Relaxed structures from a DFT study of an adlayer of CH3C on Si-terminated HfSi(210) (axes b < c < a)

They can include metastable forms and reference structures, such as a clean host or a free molecule. Learned potentials proposed many of the starting structures, and made any amorphous part.

A slab (C22H33Hf24Si24), relaxed in rev-vdW-DF2 with the first 20 atoms held:
103
Lattice="11.48 0 0 -4.7718 9.3161 0 0 0 22.5" pbc="T T F"
Si 0.788 1.233 6
Si 4.815 4.577 6
Si -1.598 5.891 6
Si 2.429 9.235 6
Hf 9.566 1.217 6.156
Hf 3.223 2.393 6.156
Hf 7.18 5.875 6.156
Hf 0.837 7.051 6.156
Hf 6.514 2.595 6.669
Hf 0.172 3.771 6.669
Hf 4.129 7.253 6.669
Hf -2.214 8.428 6.669
Si 4.923 0.411 6.825
Si 8.95 3.754 6.825
Si 2.537 5.069 6.825
Si 6.564 8.412 6.825
Si 2.329 3.303 8.543
Si 7.395 4.618 8.543
Si -0.057 7.961 8.543
Si 5.009 9.276 8.543
Hf 0.706 1.128 8.702
Hf 4.686 4.611 8.718
Hf -1.649 5.772 8.731
Hf 2.302 9.274 8.716
Hf 1.64 5.99 9.194
Hf 4.012 1.289 9.273
Si 6.468 2.47 9.329
Hf 9.158 2.51 9.275
Si 0.051 3.81 9.305
Hf 6.754 7.155 9.33
Si -2.356 8.456 9.312
Si 4.092 7.14 9.37
Si 4.903 3.244 10.973
Si -2.528 6.747 11.047
Si 2.548 8.019 11.017
Si -0.179 2.187 11.055
Hf 2.261 3.326 11.232
Hf 7.451 4.554 11.418
Hf -0.146 7.983 11.382
Hf 4.92 9.187 11.448
Hf 1.551 0.208 11.688
Hf -0.703 4.815 11.727
Hf 6.763 1.305 11.855
Hf 4.58 5.752 11.882
Si 1.84 5.884 11.884
Si 3.994 1.166 12.085
Si 9.171 2.63 12.062
Si 6.761 7.329 12.107
C 5.965 3.358 12.45
C 3.605 7.624 12.528
C -2.017 7.828 12.459
C 2.877 4.633 12.788
C 0.39 6.38 12.824
C 2.512 1.812 12.886
C 6.592 9.015 12.947
C 5.278 0.159 12.977
C 8.653 1.173 13.027
C 9.07 4.268 12.966
C 6.463 5.918 13.147
C 5.882 2.823 13.825
H -0.048 4.446 13.827
H 6.503 1.901 13.935
C -2.22 7.717 13.929
C 3.04 7.792 13.912
H 4.374 5.614 14.026
C 3.524 4.879 14.094
C 0.201 5.534 14.06
H 2.207 7.108 14.123
H 2.633 8.789 14.055
H 4.887 2.511 14.167
H -3.058 7.066 14.177
C 2.123 2.028 14.332
H 1.204 2.637 14.403
H -1.321 7.361 14.439
H -2.423 8.699 14.376
H 3.968 3.99 14.543
C 8.992 4.316 14.477
C 6.476 9.105 14.45
C 0.374 9.292 14.488
C 8.756 1.304 14.551
H 6.347 3.491 14.558
H 1.12 5.411 14.648
H -0.588 5.851 14.747
C 6.385 5.964 14.67
H 3.804 7.621 14.688
H 0.43 8.226 14.749
H -0.21 0.843 14.755
H -2.444 5.35 14.833
H 5.545 8.684 14.838
H 4.191 0.352 14.885
H 1.921 1.099 14.886
H 9.661 1.837 14.864
H 2.89 2.555 14.918
H 8.068 3.893 14.887
H 2.887 5.361 14.851
H 7.921 1.853 15.008
H -1.657 3.792 14.975
H 5.684 6.739 15.011
H -4.188 8.615 14.993
H 8.78 0.338 15.061
H 5.94 0.474 15.073
H 6.018 5.03 15.118
H 7.329 6.176 15.187

A slab (C22H33Hf24Si24), relaxed in rev-vdW-DF2 with the first 20 atoms held:
103
Lattice="11.48 0 0 -4.7718 9.3161 0 0 0 22.5" pbc="T T F"
Si 0.788 1.233 6
Si 4.815 4.577 6
Si -1.598 5.891 6
Si 2.429 9.235 6
Hf 9.566 1.217 6.156
Hf 3.223 2.393 6.156
Hf 7.18 5.875 6.156
Hf 0.837 7.051 6.156
Hf 6.514 2.595 6.669
Hf 0.172 3.771 6.669
Hf 4.129 7.253 6.669
Hf -2.214 8.428 6.669
Si 4.923 0.411 6.825
Si 8.95 3.754 6.825
Si 2.537 5.069 6.825
Si 6.564 8.412 6.825
Si 2.329 3.303 8.543
Si 7.395 4.618 8.543
Si -0.057 7.961 8.543
Si 5.009 9.276 8.543
Hf 0.714 1.126 8.713
Hf 4.693 4.61 8.725
Hf -1.631 5.771 8.695
Hf 2.304 9.292 8.686
Hf 1.629 6.002 9.202
Hf 3.999 1.277 9.313
Si 6.468 2.473 9.335
Hf 9.168 2.509 9.272
Si 0.061 3.823 9.311
Hf 6.749 7.131 9.301
Si -2.373 8.453 9.345
Si 4.073 7.132 9.364
Si -0.196 2.192 11.027
Si 4.92 3.248 10.998
Si -2.509 6.64 10.98
Si 2.425 8.068 10.951
Hf 2.278 3.411 11.261
Hf 7.48 4.478 11.377
Hf -0.269 7.995 11.418
Hf 4.894 9.1 11.353
Hf 1.562 0.359 11.79
Hf -0.709 4.781 11.752
Hf 6.757 1.274 11.863
Hf 4.664 5.771 11.889
Si 1.893 5.981 11.952
Si 4.019 1.222 12.111
Si 9.174 2.562 12.053
Si 6.948 7.382 12.133
C 3.37 7.483 12.449
C 6.003 3.351 12.473
C -2.442 7.764 12.477
C 2.917 4.635 12.82
C 0.333 6.37 12.816
C 6.379 9.091 12.807
C 5.242 0.144 13.002
C 8.638 1.094 12.987
C 2.591 1.879 13
C 9.07 4.181 12.998
C 6.431 6.017 13.157
H -0.067 4.436 13.846
C 5.963 2.845 13.869
C -2.249 7.344 13.91
C 2.968 7.761 13.883
H 1.39 0.293 14.007
H 6.66 1.977 14.001
H 4.328 5.81 14.016
H -2.317 6.262 13.981
H 2.561 8.761 13.996
C 0.274 0.255 14.066
C 3.607 4.953 14.094
C 0.203 5.521 14.068
H 4.993 2.484 14.227
H 2.187 7.084 14.248
H -0.048 1.269 14.338
H -1.269 7.651 14.273
C 8.914 0.985 14.487
C 2.423 2.212 14.476
C 9.008 4.029 14.513
H 4.209 4.13 14.477
C 0.326 9.288 14.511
H 1.532 2.842 14.64
H 6.377 3.58 14.568
H 1.152 5.389 14.605
H 3.823 7.666 14.567
H -2.99 7.771 14.595
H 9.367 0.025 14.75
C 6.449 6.071 14.675
H -0.553 5.849 14.789
H 0.494 8.238 14.794
H 4.094 0.241 14.876
H 9.602 1.751 14.853
H 3.263 2.753 14.918
H 8.203 3.375 14.861
H -1.538 3.625 14.945
H 2.953 5.296 14.911
H 6.803 8.899 14.923
H 8.85 4.983 15.032
H 5.882 6.958 15.02
H 5.815 0.566 15.107
H 8.003 1.071 15.108
H 2.302 1.326 15.12
H 7.438 6.15 15.139
H 5.956 5.213 15.159

A slab (C24H36Hf24Si24), relaxed in rev-vdW-DF2 with the first 20 atoms held:
108
Lattice="11.48 0 0 -4.7718 9.3161 0 0 0 22.5" pbc="T T F"
Si 0.788 1.233 6
Si 4.815 4.577 6
Si -1.598 5.891 6
Si 2.429 9.235 6
Hf 9.566 1.217 6.156
Hf 3.223 2.393 6.156
Hf 7.18 5.875 6.156
Hf 0.837 7.051 6.156
Hf 6.514 2.595 6.669
Hf 0.172 3.771 6.669
Hf 4.129 7.253 6.669
Hf -2.214 8.428 6.669
Si 4.923 0.411 6.825
Si 8.95 3.754 6.825
Si 2.537 5.069 6.825
Si 6.564 8.412 6.825
Si 2.329 3.303 8.543
Si 7.395 4.618 8.543
Si -0.057 7.961 8.543
Si 5.009 9.276 8.543
Hf 0.74 1.103 8.717
Hf 4.687 4.611 8.721
Hf -1.643 5.785 8.713
Hf 2.314 9.274 8.7
Hf 9.136 2.495 9.242
Hf 3.99 1.282 9.334
Si 6.458 2.471 9.298
Si 0.051 3.812 9.287
Hf 1.623 6 9.261
Hf 6.761 7.125 9.325
Si 4.073 7.125 9.385
Si -2.36 8.445 9.399
Si -0.316 2.053 10.918
Si 4.94 3.237 10.977
Si 2.42 8.083 11
Si -2.46 6.619 11.062
Hf 7.469 4.504 11.226
Hf 2.323 3.455 11.292
Hf -0.257 7.976 11.417
Hf 4.9 9.079 11.38
Hf 6.765 1.321 11.8
Hf -0.574 4.752 11.785
Hf 1.515 0.541 11.938
Hf 4.761 5.733 11.921
Si 9.083 2.64 12.013
Si 4.086 1.165 12.111
Si 1.963 5.994 12.104
Si 7.002 7.417 12.191
C 0.517 2.837 12.342
C 6.042 3.457 12.414
C 3.406 7.404 12.432
C -2.505 7.819 12.476
C 9.029 4.325 12.838
C 3.035 4.562 12.878
C 6.312 9.09 12.897
C 5.369 0.1 12.998
C 8.637 1.196 13.006
C 0.404 6.314 13.001
C 2.821 1.725 13.241
C 6.381 6.141 13.285
C 0.074 3.122 13.72
C 5.991 2.905 13.776
H -0.282 4.172 13.839
H 6.686 2.039 13.892
C 3.263 7.798 13.883
C -2.197 7.711 13.953
H 2.797 8.771 13.951
H 1.224 0.564 14.109
H -0.762 2.508 14.061
H 5.01 2.548 14.077
H 4.425 5.709 14.098
H -1.327 7.097 14.14
C 0.194 0.13 14.207
C 3.666 4.892 14.176
C 8.89 4.468 14.336
H 0.893 3.082 14.442
H 4.25 7.871 14.362
H -1.98 8.705 14.356
C 5.333 0.017 14.513
C 8.727 1.206 14.536
H 6.378 3.604 14.527
C 0.443 6.107 14.532
H 2.658 7.106 14.476
H -3.026 7.324 14.544
H 4.199 4.053 14.623
H -2.572 5.522 14.61
H -0.365 0.903 14.741
C 2.865 1.996 14.728
H 7.961 4.055 14.739
H 1.185 5.348 14.814
C 6.402 6.129 14.798
H 9.349 0.393 14.925
H 9.127 2.141 14.946
H -1.782 4.003 14.923
H 2.979 5.288 14.939
H 1.261 8.572 14.863
H 7.032 8.594 14.887
H -0.41 9.061 14.938
H 5.648 0.935 15.033
H 7.753 1.065 15.033
H 2.526 3.005 14.996
H -0.503 5.741 14.959
H 0.68 7.008 15.11
H 3.858 1.894 15.188
H 6.002 5.201 15.238
H 5.73 6.925 15.173
H 2.221 1.311 15.311
H 7.363 6.293 15.302

A slab (C24H36Hf24Si24), relaxed in rev-vdW-DF2 with the first 20 atoms held:
108
Lattice="11.48 0 0 -4.7718 9.3161 0 0 0 22.5" pbc="T T F"
Si 0.788 1.233 6
Si 4.815 4.577 6
Si -1.598 5.891 6
Si 2.429 9.235 6
Hf 9.566 1.217 6.156
Hf 3.223 2.393 6.156
Hf 7.18 5.875 6.156
Hf 0.837 7.051 6.156
Hf 6.514 2.595 6.669
Hf 0.172 3.771 6.669
Hf 4.129 7.253 6.669
Hf -2.214 8.428 6.669
Si 4.923 0.411 6.825
Si 8.95 3.754 6.825
Si 2.537 5.069 6.825
Si 6.564 8.412 6.825
Si 2.329 3.303 8.543
Si 7.395 4.618 8.543
Si -0.057 7.961 8.543
Si 5.009 9.276 8.543
Hf 0.75 1.088 8.71
Hf 4.685 4.612 8.732
Hf 2.312 9.27 8.701
Hf -1.666 5.804 8.812
Hf 9.136 2.489 9.216
Hf 3.98 1.283 9.294
Si 6.441 2.461 9.3
Si 0.063 3.804 9.279
Hf 1.643 6.006 9.284
Si 4.086 7.142 9.41
Hf 6.782 7.135 9.362
Si -2.342 8.417 9.414
Si -0.296 2.031 10.915
Si 4.921 3.224 10.994
Si 2.393 8.13 11.018
Hf 7.277 4.475 11.121
Hf 2.357 3.426 11.29
Si -2.379 6.217 11.421
Hf -0.319 7.901 11.413
Hf 4.912 9.094 11.437
Hf 1.541 0.455 11.838
Hf 6.807 1.37 11.83
Hf -0.332 4.692 11.765
Si 9.093 2.797 11.927
Hf 4.729 5.77 11.954
Si 4.101 1.13 12.051
Si 2.004 6.029 12.147
Si 7.014 7.408 12.23
C 0.573 2.736 12.367
C 6.021 3.462 12.473
C 3.39 7.462 12.455
C -2.527 7.72 12.481
C 9.07 4.594 12.595
C 5.376 0.08 12.933
C 3.065 4.559 12.877
C 8.664 1.408 13.024
C 6.369 9.129 12.982
C 2.787 1.682 13.132
C 0.449 6.29 13.066
C 6.269 6.232 13.374
C 0.027 3.049 13.701
C 5.889 2.889 13.822
H -0.366 4.098 13.781
H 6.545 1.996 13.942
C 3.261 7.904 13.896
H 2.736 8.85 13.943
H -0.819 2.424 13.98
C -2.191 7.876 13.957
H 4.885 2.552 14.08
C 8.821 4.681 14.093
C 3.579 4.899 14.238
H 4.305 5.739 14.228
H -1.172 7.548 14.155
H -2.243 8.932 14.244
H 7.803 4.393 14.349
H 4.252 8.047 14.343
C 0.571 9.284 14.447
H 0.781 3.051 14.492
H -2.51 5.693 14.459
H 2.718 7.199 14.534
C 6.523 9.231 14.485
C 8.681 1.517 14.557
C 2.724 1.925 14.618
H 6.275 3.554 14.607
C 0.417 6.041 14.584
H -2.857 7.345 14.643
H -1.99 4.044 14.686
H 4.091 4.073 14.736
H 0.115 0.922 14.802
H 0.998 8.333 14.754
H 8.2 2.44 14.899
H 2.473 2.96 14.877
H 0.95 5.119 14.857
H 2.792 5.256 14.919
C 6.338 6.166 14.877
H -4.202 8.565 14.907
H -0.44 9.295 14.866
H 5.918 0.731 14.999
H 9.673 1.533 15.021
H -0.6 5.913 14.98
H 5.59 9.004 15.022
H 8.152 0.698 15.062
H 1.974 1.294 15.124
H 3.673 1.723 15.139
H 0.873 6.82 15.216
H 6.048 5.182 15.281
H 5.594 6.863 15.306
H 7.295 6.419 15.353

A slab (C24H36Hf24Si24), relaxed in rev-vdW-DF2 with the first 20 atoms held:
108
Lattice="11.48 0 0 -4.7718 9.3161 0 0 0 22.5" pbc="T T F"
Si 0.788 1.233 6
Si 4.815 4.577 6
Si -1.598 5.891 6
Si 2.429 9.235 6
Hf 9.566 1.217 6.156
Hf 3.223 2.393 6.156
Hf 7.18 5.875 6.156
Hf 0.837 7.051 6.156
Hf 6.514 2.595 6.669
Hf 0.172 3.771 6.669
Hf 4.129 7.253 6.669
Hf -2.214 8.428 6.669
Si 4.923 0.411 6.825
Si 8.95 3.754 6.825
Si 2.537 5.069 6.825
Si 6.564 8.412 6.825
Si 2.329 3.303 8.543
Si 7.395 4.618 8.543
Si -0.057 7.961 8.543
Si 5.009 9.276 8.543
Hf 0.737 1.114 8.719
Hf 4.703 4.61 8.704
Hf -1.636 5.774 8.696
Hf 2.295 9.27 8.721
Hf 1.632 5.971 9.249
Hf 3.987 1.317 9.334
Hf 9.115 2.492 9.329
Si 0.037 3.813 9.299
Si 4.098 7.136 9.295
Hf 6.788 7.13 9.269
Si 6.445 2.464 9.393
Si -2.349 8.452 9.371
Si 2.477 7.876 10.948
Si -0.209 2.134 10.973
Si 4.918 3.423 11.03
Si -2.54 6.558 10.992
Hf 2.287 3.466 11.201
Hf 5.16 9.188 11.322
Hf 7.307 4.449 11.413
Hf -0.264 7.987 11.378
Hf -0.7 4.734 11.813
Hf 4.494 6.046 11.788
Hf 1.72 0.512 11.854
Hf 7.058 0.945 11.949
Si 1.713 5.856 12.011
Si 9.092 2.644 12.106
Si 6.98 7.409 12.127
Si 4.348 1.316 12.227
C 0.636 2.891 12.406
C -2.517 7.748 12.415
C 3.618 8.064 12.369
C 5.774 2.689 12.508
C 3.025 4.812 12.851
C 0.582 9.114 12.904
C 6.494 9.13 12.934
C 8.964 4.298 13.012
C 6.348 5.919 12.988
C 0.284 6.327 13.017
C 8.778 1.301 13.239
C 2.922 1.417 13.344
C 3.699 7.521 13.738
C 0.146 3.135 13.771
H 4.265 6.554 13.794
C 5.702 3.192 13.929
H -0.168 4.203 13.906
H -1.715 6.467 13.903
C -2.297 7.378 13.856
H -0.717 2.528 14.041
H 4.956 3.971 14.03
C 5.98 0.089 14.215
H 6.803 0.848 14.152
H 6.657 3.622 14.225
H 2.749 7.273 14.219
C 2.869 4.604 14.345
C 0.109 0.011 14.394
H -3.217 7.195 14.418
H 4.316 8.15 14.385
H -1.732 8.16 14.375
H 0.937 3.031 14.522
C 8.94 4.293 14.537
C 6.279 6.003 14.527
C 0.349 6.496 14.539
H 3.195 3.605 14.621
H 0.174 1.068 14.659
C 8.859 1.261 14.745
H 5.473 2.411 14.662
H 1.834 4.68 14.681
H 1.661 8.539 14.7
H -3.718 8.894 14.731
C 2.949 1.455 14.846
H 5.275 0.537 14.934
H -2.538 5.311 14.936
H 1.366 6.478 14.948
H 6.233 7.041 14.873
H -0.091 7.44 14.871
H -1.676 3.808 15.007
H 8.066 3.802 14.982
H 3.443 5.302 14.983
H 5.396 5.51 14.96
H 7.129 5.55 15.04
H 6.036 8.901 15.046
H -0.202 5.709 15.086
H 8.648 0.268 15.168
H 3.037 0.422 15.234
H 9.797 1.595 15.205
H 8.076 1.91 15.17
H 2.011 1.826 15.291
H 3.765 2.021 15.319

A slab (C24H36Hf24Si24), relaxed in rev-vdW-DF2 with the first 20 atoms held:
108
Lattice="11.48 0 0 -4.7718 9.3161 0 0 0 22.5" pbc="T T F"
Si 0.788 1.233 6
Si 4.815 4.577 6
Si -1.598 5.891 6
Si 2.429 9.235 6
Hf 9.566 1.217 6.156
Hf 3.223 2.393 6.156
Hf 7.18 5.875 6.156
Hf 0.837 7.051 6.156
Hf 6.514 2.595 6.669
Hf 0.172 3.771 6.669
Hf 4.129 7.253 6.669
Hf -2.214 8.428 6.669
Si 4.923 0.411 6.825
Si 8.95 3.754 6.825
Si 2.537 5.069 6.825
Si 6.564 8.412 6.825
Si 2.329 3.303 8.543
Si 7.395 4.618 8.543
Si -0.057 7.961 8.543
Si 5.009 9.276 8.543
Hf 0.738 1.115 8.723
Hf 4.701 4.616 8.698
Hf -1.636 5.776 8.701
Hf 2.295 9.276 8.711
Hf 1.627 5.965 9.246
Hf 3.993 1.323 9.312
Hf 9.118 2.495 9.332
Si 0.038 3.81 9.299
Si 4.09 7.136 9.292
Hf 6.784 7.126 9.259
Si 6.449 2.469 9.387
Si -2.354 8.463 9.385
Si 2.449 7.878 10.922
Si -0.211 2.127 10.973
Si 4.92 3.436 11.015
Si -2.546 6.565 10.993
Hf 2.294 3.45 11.241
Hf 5.138 9.183 11.303
Hf 7.302 4.445 11.431
Hf -0.281 7.99 11.383
Hf -0.713 4.729 11.806
Hf 4.461 6.047 11.793
Hf 1.698 0.51 11.93
Hf 7.08 0.947 11.949
Si 1.684 5.854 12.005
Si 9.102 2.629 12.109
Si 6.964 7.399 12.097
Si 4.383 1.348 12.173
C 3.586 8.072 12.338
C 0.602 2.888 12.414
C -2.52 7.74 12.439
C 5.838 2.727 12.48
C 2.991 4.826 12.878
C 0.593 9.136 12.876
C 6.449 9.109 12.888
C 8.972 4.288 13.002
C 6.316 5.944 12.989
C 0.254 6.345 13.006
C 8.812 1.279 13.242
C 2.995 1.558 13.283
C 3.558 7.536 13.711
C 0.147 3.154 13.79
H 4.182 6.618 13.822
C 5.745 3.232 13.902
H -0.134 4.229 13.923
C -2.352 7.351 13.888
H 4.885 3.882 14.03
H -1.822 6.41 13.964
H 1.48 0.267 14.117
H 6.855 0.845 14.097
H -0.726 2.578 14.087
H 2.573 7.223 14.058
C 0.377 0.107 14.192
C 5.991 0.125 14.182
H 6.628 3.816 14.154
C 2.835 4.672 14.38
H -3.296 7.23 14.423
H -1.773 8.111 14.429
H 4.022 8.208 14.435
H 0.952 3.02 14.521
C 8.878 4.251 14.517
C 6.158 6.072 14.519
C 0.301 6.525 14.527
H -0.006 1.021 14.645
H 5.687 2.436 14.65
C 9.048 1.139 14.73
H 3.223 3.713 14.71
H 1.795 4.69 14.707
H 1.634 8.574 14.7
C 3.066 1.569 14.794
H 5.964 7.112 14.815
H -0.117 7.485 14.842
H 5.306 0.63 14.878
H 8.191 3.488 14.906
H 8.521 5.209 14.894
H 5.319 5.49 14.925
H 7.01 8.626 14.946
H 9.616 0.239 14.998
H -1.645 4.092 15.039
H 3.353 5.432 14.992
H 1.308 6.484 14.956
H 7.02 5.744 15.111
H -0.281 5.761 15.074
H 3.213 0.534 15.16
H 9.598 1.968 15.197
H 3.878 2.155 15.247
H 8.108 1.073 15.306
H 2.132 1.901 15.28
